Relaxed structures: P63/mmc Tm(0001) on Fm-3m TiN(100)

5 cells of Tm(0001) on 6 of TiN(100), with [1-100] along [011]; the film is strained by +1.2% and −2.6% in the plane and +0.7% along its normal. The learned potential PET-MAD placed the film on the substrate, for up to three pairs of terminations. DFT then relaxed up to 6 Å on each side of the interface, with the rest of the substrate held and the rest of the film rigid, and the same atoms of each slab alone.

The interface (N36Ti36Tm25), relaxed in r2SCAN+rVV10:
97
Lattice="-5.9858 0 0 -2.9929 -8.9787 0 0 0 38.4" pbc="T T F"
N -5.984 -5.986 6.838
N -2.991 -5.986 6.838
N -5.984 -2.993 6.838
N -2.991 -2.993 6.838
N -5.984 0 6.838
N -2.991 0 6.838
Ti -7.482 -7.485 7.021
Ti -4.489 -7.485 7.021
Ti -7.482 -4.492 7.021
Ti -4.489 -4.492 7.021
Ti -4.489 -1.499 7.021
Ti -1.496 -1.499 7.021
N -7.482 -7.484 9.001
N -4.49 -7.484 9.001
Ti -5.988 -5.988 9.022
Ti -2.995 -5.988 9.022
N -4.49 -4.491 9.001
N -1.497 -4.491 9.001
Ti -5.988 -2.995 9.022
Ti -2.995 -2.995 9.022
N -4.49 -1.498 9.001
N -1.497 -1.498 9.001
Ti -2.995 -0.002 9.022
Ti -0.002 -0.002 9.022
Ti -7.485 -7.482 11.102
Ti -4.492 -7.482 11.102
N -5.986 -5.987 11.131
N -2.993 -5.987 11.131
Ti -4.492 -4.49 11.102
Ti -1.499 -4.49 11.102
N -5.986 -2.994 11.131
N -2.993 -2.994 11.131
Ti -4.492 -1.497 11.102
Ti -1.499 -1.497 11.102
N -2.993 -0.001 11.131
N -0.001 -0.001 11.131
Ti -2.993 -8.978 13.242
N -7.482 -7.482 13.21
N -4.49 -7.482 13.208
Ti -5.986 -5.985 13.242
Ti -2.994 -5.987 13.243
N -4.489 -4.49 13.21
N -1.497 -4.49 13.208
Ti -5.984 -2.993 13.242
Ti -2.993 -2.996 13.242
N -4.488 -1.497 13.202
N -1.497 -1.497 13.202
Ti -2.994 0 13.242
N -2.994 -8.977 15.326
Ti -7.483 -7.486 15.34
Ti -4.484 -7.48 15.332
N -5.984 -5.988 15.338
N -2.991 -5.985 15.338
Ti -7.479 -4.493 15.331
Ti -4.489 -4.487 15.34
N -5.988 -2.996 15.326
N -2.987 -2.994 15.326
Ti -4.487 -1.497 15.303
Ti -1.492 -1.497 15.311
N -2.987 0.001 15.327
Ti -5.982 -5.988 17.346
Ti -2.989 -5.983 17.345
Ti -5.991 -2.977 17.325
Ti -2.975 -2.981 17.32
Ti -5.99 -0.018 17.325
Ti -2.975 -0.012 17.322
N -4.484 -7.452 17.522
N -7.475 -4.519 17.522
N -1.494 -1.496 17.529
N -7.478 -7.524 17.559
N -4.485 -4.448 17.559
N -4.481 -1.497 17.578
Tm -7.481 -8.335 19.841
Tm -4.485 -3.626 19.839
Tm -1.545 -1.495 19.845
Tm -4.485 -7.123 19.851
Tm -7.475 -4.844 19.853
Tm -5.577 -8.686 22.738
Tm -2.609 -6.835 22.708
Tm -5.601 -5.123 22.709
Tm -2.581 -3.275 22.738
Tm -5.556 -1.49 22.661
Tm -7.598 -8.666 25.451
Tm -4.605 -6.87 25.451
Tm -7.598 -5.074 25.451
Tm -4.605 -3.279 25.451
Tm -1.612 -1.483 25.451
Tm -5.553 -8.668 28.37
Tm -2.561 -6.872 28.37
Tm -5.553 -5.076 28.37
Tm -2.561 -3.281 28.37
Tm -5.553 -1.485 28.37
Tm -7.606 -8.68 31.17
Tm -4.613 -6.885 31.17
Tm -7.606 -5.089 31.17
Tm -4.613 -3.293 31.17
Tm -1.62 -1.497 31.17

The strained slab of P63/mmc Tm(0001) alone (Tm25), relaxed in r2SCAN+rVV10:
25
Lattice="-5.9858 0 0 -2.9929 -8.9787 0 0 0 25.6" pbc="T T F"
Tm -7.508 -8.647 7.323
Tm -4.513 -6.851 7.314
Tm -7.507 -5.056 7.321
Tm -4.514 -3.259 7.32
Tm -1.521 -1.464 7.314
Tm -5.446 -8.654 10.037
Tm -2.453 -6.858 10.041
Tm -5.446 -5.063 10.039
Tm -2.453 -3.267 10.039
Tm -5.446 -1.472 10.04
Tm -7.487 -8.656 12.814
Tm -4.495 -6.86 12.814
Tm -7.487 -5.064 12.814
Tm -4.495 -3.269 12.814
Tm -1.502 -1.473 12.814
Tm -5.443 -8.658 15.732
Tm -2.45 -6.862 15.732
Tm -5.443 -5.066 15.732
Tm -2.45 -3.271 15.732
Tm -5.443 -1.475 15.732
Tm -7.495 -8.67 18.533
Tm -4.503 -6.874 18.533
Tm -7.495 -5.079 18.533
Tm -4.503 -3.283 18.533
Tm -1.51 -1.487 18.533
